Relaxed surfaces of Ga3AsS3 (Pmn21)

Miller indices refer to the conventional cell with roughly a = 3.8 Å, b = 15.1 Å, c = 5.4 Å. A slab's termination, or an adsorbate's site, needn't be the most stable one. Unless it was free, the lattice is the bulk crystal's, which may come from another functional.

A (100) slab (6 As, 18 Ga and 18 S atoms), relaxed in r2SCAN+rVV10:
42
Lattice="5.4462 0 0 0 15.0507 0 0 0 23.371" pbc="T T F"
S 0.583 12.229 6.22
As 1.563 8.593 6.535
S 1.372 4.597 6.885
S 1.402 0.663 7.001
Ga 0.489 6.566 7.253
Ga 0.169 10.374 7.311
Ga 0.226 13.958 7.522
Ga 2.659 4.451 8.717
Ga 2.762 8.508 8.688
Ga 2.656 0.968 8.816
As 4.083 6.474 8.768
S 4.008 2.705 8.888
S 3.992 10.476 8.901
S 3.979 14.049 9.028
S 1.26 12.29 10.514
S 1.286 0.94 10.735
S 1.306 4.551 10.701
Ga 0.077 6.505 10.729
As 1.388 8.549 10.693
Ga 5.394 10.508 10.821
Ga 5.424 14.08 10.844
Ga 2.701 0.971 12.527
Ga 2.671 4.543 12.55
Ga 2.8 8.546 12.642
S 4.009 14.11 12.636
As 4.111 6.502 12.678
S 4.029 10.5 12.67
S 3.983 2.761 12.857
S 1.256 1.001 14.343
S 1.269 4.574 14.47
S 1.285 12.346 14.483
As 1.36 8.577 14.603
Ga 5.38 14.083 14.555
Ga 0.039 6.542 14.683
Ga 5.382 10.6 14.654
Ga 2.949 1.093 15.849
Ga 2.892 4.677 16.06
Ga 3.212 8.485 16.118
S 4.125 14.387 16.37
S 4.095 10.454 16.486
As 4.286 6.458 16.836
S 3.306 2.822 17.151

A (110) slab (6 As, 18 Ga and 18 S atoms), relaxed in r2SCAN+rVV10:
42
Lattice="5.4462 0 0 0 15.5163 0 0 0 24.5462" pbc="T T F"
S 1.27 5.544 6.869
As 1.529 9.457 7.571
S 4.05 15.157 7.577
Ga 0.409 7.349 7.749
S 3.852 3.253 7.987
Ga 3.007 1.333 8.479
Ga 2.534 4.937 8.618
S 1.274 12.927 8.743
Ga 0.272 11.003 8.882
As 4.012 6.846 9.192
Ga 5.355 14.594 9.286
Ga 2.735 8.855 9.635
S 1.249 0.951 9.888
S 4 10.692 10.352
S 1.23 4.465 10.537
Ga 0.022 6.364 11.076
S 3.992 14.148 11.139
As 1.356 8.331 11.582
Ga 2.667 0.469 11.661
S 3.975 2.234 11.937
Ga 5.351 10.174 12.236
Ga 2.628 3.967 12.31
S 1.252 11.906 12.61
Ga 5.39 13.671 12.885
As 4.079 5.809 12.965
S 1.269 15.509 13.408
Ga 2.745 7.777 13.47
S 3.953 9.675 14.009
S 1.277 3.449 14.194
S 3.972 13.19 14.659
Ga 0.012 5.286 14.911
Ga 2.632 15.063 15.26
As 1.289 7.295 15.354
Ga 2.995 3.138 15.664
S 3.997 1.214 15.803
Ga 5.257 9.204 15.928
Ga 0.284 12.808 16.067
S 1.129 10.887 16.56
Ga 3.132 6.791 16.797
As 4.252 4.684 16.975
S 1.327 14.5 16.969
S 3.994 8.596 17.677

A (120) slab (8 As, 24 Ga and 24 S atoms), relaxed in r2SCAN+rVV10 with the first 28 atoms held:
56
Lattice="5.4462 0 0 0 16.8359 0 0 0 28.4311" pbc="T T F"
S 4.035 3.292 11.226
Ga 0.117 7.498 11.225
S 4.022 11.944 11.344
Ga 5.444 15.97 11.252
Ga 2.698 4.862 12.013
S 1.324 0.833 12.104
As 1.377 9.348 12.153
As 4.1 6.643 12.906
Ga 5.421 11.129 13.045
S 4.047 15.157 12.955
S 1.299 4.047 13.715
Ga 2.721 0.02 13.806
Ga 2.84 8.493 13.834
S 1.312 12.699 13.832
S 4.035 1.601 14.599
Ga 0.117 5.807 14.597
Ga 5.444 14.28 14.625
S 4.022 10.254 14.716
Ga 2.698 3.171 15.386
As 1.377 7.658 15.525
S 1.324 15.979 15.476
As 4.1 4.952 16.279
S 4.047 13.467 16.327
Ga 5.421 9.439 16.418
S 1.299 2.356 17.087
Ga 2.84 6.803 17.206
S 1.312 11.008 17.205
Ga 2.721 15.165 17.179
S 1.413 7.614 6.939
S 4.156 5.207 7.729
Ga 0.532 9.223 8.14
As 1.623 11.322 8.413
Ga 2.75 6.758 8.508
S 1.698 2.297 8.708
Ga 3.323 3.691 9.004
As 4.151 8.48 9.5
S 4.251 16.773 9.581
Ga 0.328 12.57 9.993
S 1.401 5.803 10.318
Ga 2.757 10.27 10.339
Ga 2.761 1.303 10.423
S 1.375 14.417 10.402
Ga 0.038 12.997 18.009
S 4.098 16.719 18.029
Ga 0.034 4.03 18.092
S 4.124 8.497 18.113
Ga 3.051 1.73 18.438
As 1.427 5.82 18.931
S 1.528 14.363 18.85
Ga 0.6 10.609 19.427
S 4.421 12.003 19.724
Ga 0.027 7.542 19.923
As 4.346 2.978 20.018
Ga 3.255 5.077 20.291
S 1.433 9.093 20.702
S 4.137 6.686 21.493

A (010) slab (2 As, 6 Ga and 6 S atoms), relaxed in r2SCAN+rVV10:
14
Lattice="3.7724 0 0 0 5.4462 0 0 0 27.1262" pbc="T T F"
S 0 1.497 6.401
Ga 1.886 2.363 7.241
S 1.886 4.004 8.716
Ga 1.886 2.768 10.538
S 0 1.355 10.565
Ga 0 0.171 12.528
As 1.886 4.157 12.53
As 0 1.434 14.596
Ga 1.886 2.894 14.599
Ga 0 0.045 16.588
S 1.886 4.078 16.561
S 0 1.281 18.41
Ga 0 5.087 19.885
S 1.886 4.22 20.725
